Relaxed structures from a DFT study of interstitial H at the As core of the 90° Shockley partial in GaAs (F-43m)

They can include metastable forms and reference structures, such as a clean host or a free molecule. Learned potentials proposed many of the starting structures, and made any amorphous part.

The defect in the dipole's cell (As288Ga288H, charge +1), relaxed in r2SCAN:
577
Lattice="19.6274 -19.6999 0.0151 21.968 19.6999 -0.0305 0 0 16.0337" pbc="T T T"
As 10.982 -10.26 0.012
As 17.97 -10.248 0.005
As 24.88 -10.228 0.004
Ga 20.29 -9.429 0.007
As 20.326 -6.971 0.01
As 27.205 -6.979 0.009
Ga 29.511 -6.191 0.026
Ga 8.601 -6.131 0.01
Ga 15.702 -6.146 0.003
Ga 22.645 -6.146 0.011
As 8.511 -3.666 0.014
As 15.825 -3.687 0.003
As 22.766 -3.687 0.014
As 29.565 -3.737 0.02
Ga 3.82 -2.872 0.003
Ga 18.188 -2.873 0.013
Ga 25.092 -2.862 0.014
As 18.524 -0.427 0.014
Ga 1.124 0.424 -0.002
Ga 20.858 0.423 0.011
As 21.143 2.871 0.007
As 14.35 3.002 0
Ga 30.586 3.627 0.047
Ga 23.48 3.704 0.008
Ga 16.642 3.753 0.003
As 30.6 6.109 0.008
As 16.71 6.186 0.008
As 23.585 6.161 0.003
Ga 32.939 6.949 -0.014
Ga 19.007 6.994 0.001
Ga 25.918 6.97 0.006
As 12.131 9.422 -0.003
As 19.027 9.439 -0.001
As 25.951 9.434 -0.004
Ga 14.439 10.188 0.012
Ga 21.325 10.265 -0.009
Ga 28.277 10.251 0.002
As 14.421 12.616 0.033
As 21.288 12.721 -0.019
As 28.252 12.721 -0.014
Ga 23.59 13.542 -0.021
As 3.475 -0.415 0.055
Ga 7.901 0.428 0.068
Ga 31.885 -3.033 0.164
Ga 13.894 0.62 0.251
As 32.465 -0.639 0.583
Ga 11.619 0.62 1.34
As 34.754 -0.619 1.681
Ga 12.176 -6.068 1.945
As 12.234 -3.579 1.861
Ga 39.295 0.435 1.947
As 10.963 2.939 1.906
As 16.985 -16.816 1.996
Ga 19.287 -15.979 2.005
As 19.171 -13.529 2.006
As 26.044 -13.495 1.992
Ga 14.468 -12.751 2.006
Ga 21.475 -12.704 2.007
As 14.467 -10.267 2.004
As 21.443 -10.251 2.008
As 28.306 -10.246 1.998
Ga 30.611 -9.484 2.013
Ga 9.817 -9.406 2.022
Ga 16.8 -9.436 2.012
Ga 23.745 -9.419 2.012
As 30.6 -7.057 2.027
As 16.842 -6.967 2.02
As 23.777 -6.969 2.014
As 9.829 -6.91 2.01
Ga 19.18 -6.153 2.017
Ga 26.083 -6.151 2.013
As 5.029 -3.675 2.016
As 19.308 -3.692 2.025
As 26.184 -3.698 2.019
Ga 35.119 -3.04 1.974
Ga 21.651 -2.857 2.019
Ga 28.5 -2.905 2.033
Ga 14.67 -2.826 1.985
As 21.985 -0.41 2.006
As 28.773 -0.446 2.022
Ga 17.48 0.427 2.029
Ga 24.362 0.419 1.986
As 4.239 2.878 1.995
As 17.714 2.876 2.009
As 24.641 2.87 2.001
Ga 34.149 3.559 1.98
Ga 20.025 3.703 2.01
Ga 27.019 3.655 2.019
Ga 6.489 3.77 1.962
Ga 13.211 3.827 1.981
As 27.091 6.13 2.003
As 34.102 6.064 1.98
As 13.269 6.243 2.008
As 20.13 6.157 2.005
Ga 29.438 6.931 2.03
Ga 8.702 7.025 1.954
Ga 15.578 6.986 2.013
Ga 22.441 6.986 2.005
As 15.584 9.418 2.022
As 22.476 9.445 1.997
As 29.464 9.422 2.005
Ga 17.875 10.242 2.004
Ga 24.791 10.267 1.997
As 17.837 12.69 1.996
As 24.765 12.73 1.987
Ga 20.123 13.523 1.985
Ga 27.083 13.559 1.992
As 20.014 15.977 1.967
Ga 22.294 16.814 1.967
As 21.987 19.274 1.965
Ga 32.909 -6.343 2.071
Ga 7.347 -2.808 2.056
As 15.174 -0.406 2.068
Ga 4.644 0.434 2.053
As 31.699 2.787 2.085
As 32.889 -3.935 2.155
As 7.032 -0.351 2.197
Ga 31.046 0.406 2.244
H 33.269 -0.694 3.696
As 11.759 -0.371 3.672
Ga 11.171 -2.771 3.917
As 38.118 -0.432 3.897
Ga 35.738 0.401 3.865
Ga 9.856 3.819 3.938
As 20.441 -16.819 4.008
Ga 22.728 -15.98 4.012
As 15.674 -13.547 4.005
As 22.62 -13.532 4.011
Ga 17.995 -12.718 4.009
Ga 24.909 -12.702 4.01
As 10.982 -10.276 4.018
As 17.972 -10.259 4.011
As 24.871 -10.258 4.013
Ga 13.302 -9.401 4
Ga 20.291 -9.436 4.013
Ga 27.166 -9.449 4.007
As 20.332 -6.979 4.015
As 27.169 -7.016 4.019
As 13.323 -6.909 3.982
Ga 29.468 -6.254 4.03
Ga 15.678 -6.119 4.02
Ga 22.647 -6.145 4.018
Ga 8.673 -6.024 4.02
As 36.239 -3.759 4.013
As 22.772 -3.692 4.018
As 15.772 -3.649 4.032
As 8.696 -3.51 4.024
Ga 3.793 -2.884 4.009
Ga 18.155 -2.856 4.022
Ga 25.094 -2.86 4.032
As 3.46 -0.425 4.01
As 25.409 -0.418 4.018
Ga 1.136 0.429 3.985
Ga 20.856 0.422 4.023
As 28.148 2.815 4.046
As 35.411 2.843 3.973
As 14.289 2.884 3.968
As 21.152 2.871 4.009
As 7.574 2.997 3.987
Ga 16.589 3.693 4.009
Ga 23.492 3.699 4.008
Ga 37.746 3.694 3.964
As 16.685 6.144 4.015
As 9.846 6.245 3.951
As 23.597 6.162 4.003
Ga 32.937 6.926 3.997
Ga 12.139 7.03 4.009
Ga 18.988 6.965 4.008
Ga 25.93 6.981 4.002
As 19.016 9.416 4.003
As 12.13 9.454 4.013
As 25.971 9.453 3.996
Ga 14.444 10.199 4.035
Ga 21.315 10.251 4.001
Ga 28.303 10.287 4.001
As 21.278 12.707 3.991
As 28.308 12.775 3.99
Ga 16.69 13.489 4.005
Ga 23.579 13.53 3.987
As 23.464 15.987 3.975
Ga 18.858 16.813 3.964
As 29.453 -3.832 4.061
Ga 31.726 -3.12 4.142
As 18.497 -0.41 4.069
Ga 14.059 0.42 4.063
Ga 27.768 0.353 4.134
Ga 30.552 3.586 4.105
As 30.598 6.08 4.057
As 14.426 12.624 4.064
As 31.856 -0.687 4.269
Ga 8.058 0.613 4.26
Ga 10.323 0.615 5.349
Ga 39.264 0.422 5.922
As 10.944 2.934 5.916
As 16.96 -16.825 6.004
Ga 19.27 -15.991 6.01
As 19.161 -13.537 6.016
As 26.046 -13.492 6.025
Ga 14.497 -12.718 6.01
Ga 21.468 -12.712 6.017
As 21.436 -10.258 6.019
As 14.48 -10.247 6.001
As 28.312 -10.244 6.008
Ga 30.613 -9.46 6.031
Ga 9.816 -9.411 6.021
Ga 16.81 -9.431 6.012
Ga 23.737 -9.425 6.015
As 16.85 -6.969 6.01
As 23.767 -6.976 6.023
As 30.607 -7.032 6.04
As 9.829 -6.916 6.021
Ga 19.184 -6.154 6.015
Ga 26.073 -6.16 6.025
Ga 12.172 -6.069 6.005
As 5.008 -3.702 6.005
As 19.307 -3.698 6.014
As 26.167 -3.718 6.039
As 12.226 -3.576 6.003
Ga 21.646 -2.866 6.018
Ga 35.094 -2.923 6.008
Ga 7.318 -2.832 6.008
Ga 28.44 -2.819 6.047
As 29.034 -0.478 6.031
As 34.867 -0.456 5.96
As 21.957 -0.418 6.021
Ga 4.491 0.437 6.033
Ga 24.286 0.426 6.009
As 4.236 2.889 6.003
As 17.697 2.865 6.016
As 24.619 2.875 6.017
Ga 13.235 3.732 5.977
Ga 20.019 3.689 6.011
Ga 26.984 3.695 6.023
Ga 34.209 3.651 6.02
Ga 6.499 3.772 6.017
As 20.127 6.148 6.011
As 34.146 6.124 6
As 13.258 6.175 5.997
As 27.074 6.158 6.015
Ga 8.709 7.021 5.971
Ga 15.56 6.965 6.02
Ga 22.441 6.974 6.007
Ga 29.421 6.954 6.036
As 15.579 9.403 6.035
As 22.474 9.434 6.002
As 29.458 9.436 6.012
Ga 17.874 10.225 6.007
Ga 24.789 10.253 5.999
As 17.843 12.67 5.997
As 24.758 12.715 5.99
Ga 20.122 13.528 5.992
Ga 27.074 13.537 5.988
As 20.013 15.987 5.975
Ga 22.295 16.824 5.978
As 21.993 19.285 5.955
Ga 32.908 -6.279 6.083
As 32.88 -3.85 6.139
Ga 14.636 -2.797 6.059
As 6.784 -0.41 6.093
Ga 17.327 0.424 6.073
As 31.876 2.777 6.117
As 14.928 -0.344 6.199
Ga 32.542 0.393 6.366
As 10.194 -0.396 7.671
Ga 10.828 -2.796 7.917
Ga 27.738 0.362 7.878
Ga 35.977 0.398 7.91
Ga 9.871 3.786 7.933
As 20.437 -16.822 8.015
Ga 22.725 -15.985 8.021
As 15.679 -13.532 8.018
As 22.624 -13.531 8.021
Ga 17.998 -12.708 8.022
Ga 24.904 -12.668 8.017
As 10.976 -10.271 8.028
As 17.967 -10.25 8.022
As 24.879 -10.229 8.02
Ga 13.307 -9.431 8.009
Ga 20.286 -9.432 8.022
Ga 27.182 -9.424 8.012
As 13.35 -6.953 7.989
As 20.319 -6.976 8.026
As 27.202 -6.982 8.025
Ga 15.698 -6.15 8.018
Ga 29.504 -6.187 8.041
Ga 8.601 -6.131 8.025
Ga 22.635 -6.15 8.026
As 36.238 -3.797 7.989
As 8.511 -3.666 8.028
As 15.821 -3.69 8.018
As 22.745 -3.695 8.032
As 29.544 -3.742 8.037
Ga 3.82 -2.872 8.019
Ga 18.182 -2.876 8.025
Ga 25.06 -2.859 8.022
As 18.514 -0.43 8.025
As 25.376 -0.416 8.012
As 38.266 -0.439 7.97
Ga 1.128 0.425 8.017
Ga 20.841 0.423 8.013
As 28.133 2.818 8.011
As 35.448 2.824 8.009
As 7.626 2.894 7.999
As 21.14 2.87 8.02
As 14.352 3.001 8.015
Ga 23.477 3.702 8.018
Ga 37.754 3.712 7.992
Ga 16.644 3.751 8.017
As 30.591 6.072 8.03
As 9.84 6.216 7.968
As 16.712 6.184 8.023
As 23.584 6.16 8.017
Ga 32.925 6.934 8.002
Ga 12.14 6.993 7.998
Ga 19.009 6.991 8.015
Ga 25.915 6.974 8.02
As 12.134 9.421 8.005
As 19.028 9.437 8.014
As 25.949 9.437 8.011
Ga 14.435 10.208 8.039
Ga 28.277 10.25 8.016
Ga 21.326 10.263 8.006
As 21.288 12.719 7.996
As 28.252 12.72 8.001
Ga 16.695 13.464 7.998
Ga 23.591 13.541 7.995
As 23.484 15.999 7.982
Ga 18.859 16.795 7.987
As 3.477 -0.416 8.072
Ga 7.901 0.427 8.081
Ga 30.542 3.571 8.076
As 14.411 12.643 8.073
Ga 31.852 -3.029 8.197
Ga 13.896 0.619 8.266
As 32.395 -0.64 8.674
Ga 11.623 0.62 9.35
As 34.701 -0.62 9.728
As 12.233 -3.579 9.877
As 10.965 2.938 9.921
As 16.991 -16.816 10.013
Ga 19.29 -15.979 10.021
As 19.172 -13.529 10.022
As 26.045 -13.497 10.007
Ga 14.464 -12.752 10.023
Ga 21.475 -12.706 10.023
As 14.463 -10.269 10.02
As 21.44 -10.254 10.024
As 28.308 -10.25 10.012
Ga 30.618 -9.499 10.022
Ga 9.815 -9.406 10.036
Ga 16.797 -9.439 10.028
Ga 23.741 -9.424 10.027
As 30.607 -7.077 10.027
As 16.836 -6.97 10.037
As 23.768 -6.975 10.028
As 9.828 -6.911 10.025
Ga 19.173 -6.157 10.033
Ga 26.074 -6.162 10.025
Ga 12.175 -6.068 9.96
As 5.03 -3.675 10.031
As 19.292 -3.697 10.044
As 26.16 -3.71 10.024
Ga 35.104 -3.033 10
Ga 21.629 -2.862 10.034
Ga 28.468 -2.916 10.038
Ga 14.67 -2.827 10.002
As 28.714 -0.458 9.965
As 21.916 -0.411 10.035
Ga 17.48 0.424 10.046
Ga 24.256 0.431 10.002
Ga 39.316 0.436 9.979
As 4.239 2.877 10.01
As 17.714 2.873 10.024
As 24.618 2.874 10.024
Ga 34.143 3.564 10.005
Ga 20.024 3.701 10.026
Ga 26.998 3.671 10.022
Ga 6.49 3.768 9.977
Ga 13.212 3.826 9.996
As 27.08 6.14 10.023
As 34.095 6.066 9.999
As 13.269 6.242 10.023
As 20.13 6.155 10.021
Ga 29.433 6.927 10.04
Ga 8.703 7.022 9.969
Ga 15.58 6.983 10.027
Ga 22.441 6.986 10.02
As 15.586 9.416 10.036
As 22.476 9.444 10.013
As 29.462 9.419 10.019
Ga 17.878 10.238 10.019
Ga 24.791 10.268 10.013
As 17.842 12.684 10.011
As 24.766 12.73 10.003
Ga 20.127 13.52 10.003
Ga 27.084 13.56 10.007
As 20.021 15.974 9.986
Ga 22.3 16.813 9.985
As 22.002 19.273 9.989
Ga 32.894 -6.301 10.118
Ga 7.349 -2.809 10.071
As 15.175 -0.406 10.085
Ga 4.647 0.434 10.068
As 31.693 2.754 10.124
As 32.855 -3.874 10.221
As 7.035 -0.351 10.212
Ga 30.981 0.381 10.402
As 11.758 -0.37 11.686
Ga 35.713 0.411 11.84
Ga 11.171 -2.77 11.934
As 38.103 -0.43 11.904
As 20.444 -16.82 12.024
Ga 22.73 -15.982 12.029
As 15.676 -13.544 12.021
As 22.618 -13.536 12.028
Ga 17.997 -12.717 12.024
Ga 24.907 -12.71 12.025
As 10.98 -10.27 12.034
As 17.971 -10.259 12.027
As 24.866 -10.268 12.028
Ga 27.161 -9.469 12.02
Ga 13.301 -9.399 12.017
Ga 20.289 -9.438 12.029
As 20.326 -6.981 12.032
As 27.158 -7.039 12.029
As 13.322 -6.907 11.999
Ga 29.468 -6.328 12.031
Ga 22.64 -6.151 12.031
Ga 15.677 -6.119 12.038
Ga 8.674 -6.024 12.036
As 29.452 -3.917 12.024
As 36.247 -3.769 12.019
As 22.754 -3.697 12.033
As 8.696 -3.51 12.04
Ga 3.798 -2.885 12.026
Ga 18.15 -2.857 12.044
Ga 25.071 -2.872 12.027
As 3.47 -0.426 12.029
As 25.326 -0.419 12.018
Ga 1.148 0.429 12.005
Ga 27.637 0.393 11.952
As 28.138 2.824 12.048
As 14.289 2.884 11.985
As 21.143 2.873 12.032
As 35.421 2.852 11.985
As 7.574 2.996 12.003
Ga 16.59 3.689 12.025
Ga 23.48 3.709 12.026
Ga 37.755 3.698 11.977
Ga 9.857 3.817 11.953
As 16.687 6.139 12.029
As 9.846 6.242 11.967
As 23.592 6.169 12.024
Ga 32.934 6.934 12.012
Ga 12.14 7.025 12.025
Ga 18.989 6.962 12.025
Ga 25.925 6.989 12.021
As 12.131 9.448 12.03
As 19.018 9.413 12.019
As 25.969 9.459 12.015
Ga 14.445 10.192 12.047
Ga 21.317 10.248 12.018
Ga 28.302 10.29 12.015
As 21.282 12.704 12.007
As 28.308 12.778 12.005
Ga 16.696 13.481 12.019
Ga 23.583 13.529 12.005
As 23.469 15.985 11.992
Ga 18.862 16.817 11.976
As 15.769 -3.649 12.052
As 18.483 -0.41 12.098
Ga 14.059 0.42 12.08
Ga 20.833 0.426 12.061
Ga 30.562 3.597 12.123
As 30.592 6.088 12.072
As 14.431 12.618 12.076
Ga 31.667 -3.05 12.224
Ga 8.057 0.612 12.276
As 31.143 -0.644 12.73
Ga 10.323 0.615 13.368
As 28.864 -0.615 13.81
As 34.812 -0.483 13.879
Ga 39.264 0.422 13.923
As 10.944 2.934 13.934
As 16.965 -16.825 14.016
Ga 19.274 -15.991 14.026
As 19.161 -13.537 14.032
As 26.045 -13.495 14.042
Ga 14.507 -12.706 14.025
Ga 21.467 -12.715 14.034
As 21.432 -10.262 14.036
As 28.31 -10.25 14.026
As 14.485 -10.238 14.018
Ga 9.817 -9.407 14.038
Ga 16.815 -9.426 14.03
Ga 23.734 -9.435 14.031
As 16.853 -6.965 14.028
As 23.758 -6.987 14.037
As 9.829 -6.913 14.039
Ga 19.187 -6.152 14.035
Ga 26.065 -6.193 14.037
Ga 12.173 -6.068 14.023
As 5.009 -3.702 14.023
As 19.31 -3.695 14.035
As 26.129 -3.748 14.04
As 12.225 -3.574 14.021
Ga 28.431 -3.018 14.013
Ga 21.65 -2.863 14.04
Ga 35.089 -2.948 14.003
Ga 7.32 -2.833 14.026
As 21.964 -0.415 14.049
Ga 24.291 0.438 14.039
As 4.236 2.889 14.021
As 17.694 2.866 14.037
As 24.614 2.883 14.035
Ga 13.234 3.732 13.995
Ga 20.016 3.692 14.034
Ga 26.976 3.694 14.026
Ga 34.234 3.684 14.028
Ga 6.5 3.769 14.034
As 20.125 6.149 14.032
As 34.155 6.147 14.012
As 13.257 6.175 14.016
As 27.075 6.158 14.03
Ga 8.708 7.016 13.988
Ga 15.562 6.957 14.033
Ga 22.439 6.977 14.028
Ga 29.418 6.968 14.047
As 15.584 9.392 14.044
As 22.473 9.436 14.022
As 29.456 9.446 14.027
Ga 17.876 10.22 14.022
Ga 24.789 10.255 14.02
As 17.849 12.665 14.011
As 24.759 12.716 14.009
Ga 20.126 13.527 14.006
Ga 27.075 13.537 14.005
As 20.019 15.986 13.986
Ga 22.299 16.824 13.992
As 21.993 19.285 13.966
Ga 30.614 -9.475 14.052
As 30.606 -7.049 14.058
Ga 32.907 -6.298 14.087
As 32.879 -3.868 14.143
Ga 14.635 -2.797 14.079
As 6.789 -0.411 14.113
Ga 4.495 0.438 14.053
Ga 17.323 0.425 14.101
As 31.91 2.816 14.131
As 14.924 -0.343 14.22
Ga 32.578 0.429 14.377
As 10.195 -0.397 15.692
Ga 35.95 0.39 15.843
Ga 10.828 -2.797 15.935
As 20.436 -16.821 16.032
Ga 22.724 -15.984 16.039
As 15.681 -13.533 16.034
As 22.624 -13.531 16.038
Ga 18 -12.708 16.039
Ga 24.905 -12.668 16.035
Ga 13.313 -9.424 16.027
Ga 27.184 -9.424 16.03
As 13.354 -6.947 16.007
As 36.243 -3.799 15.991
As 25.495 -0.418 15.978
As 38.248 -0.439 15.96
Ga 27.89 0.416 15.972
As 35.45 2.821 16.008
As 7.625 2.894 16.018
As 28.182 2.857 16.006
Ga 37.757 3.71 16.004
Ga 9.871 3.786 15.952
As 9.839 6.215 15.987
Ga 12.137 6.993 16.019
Ga 16.698 13.459 16.007
As 23.483 16 15.999
Ga 18.861 16.795 15.991
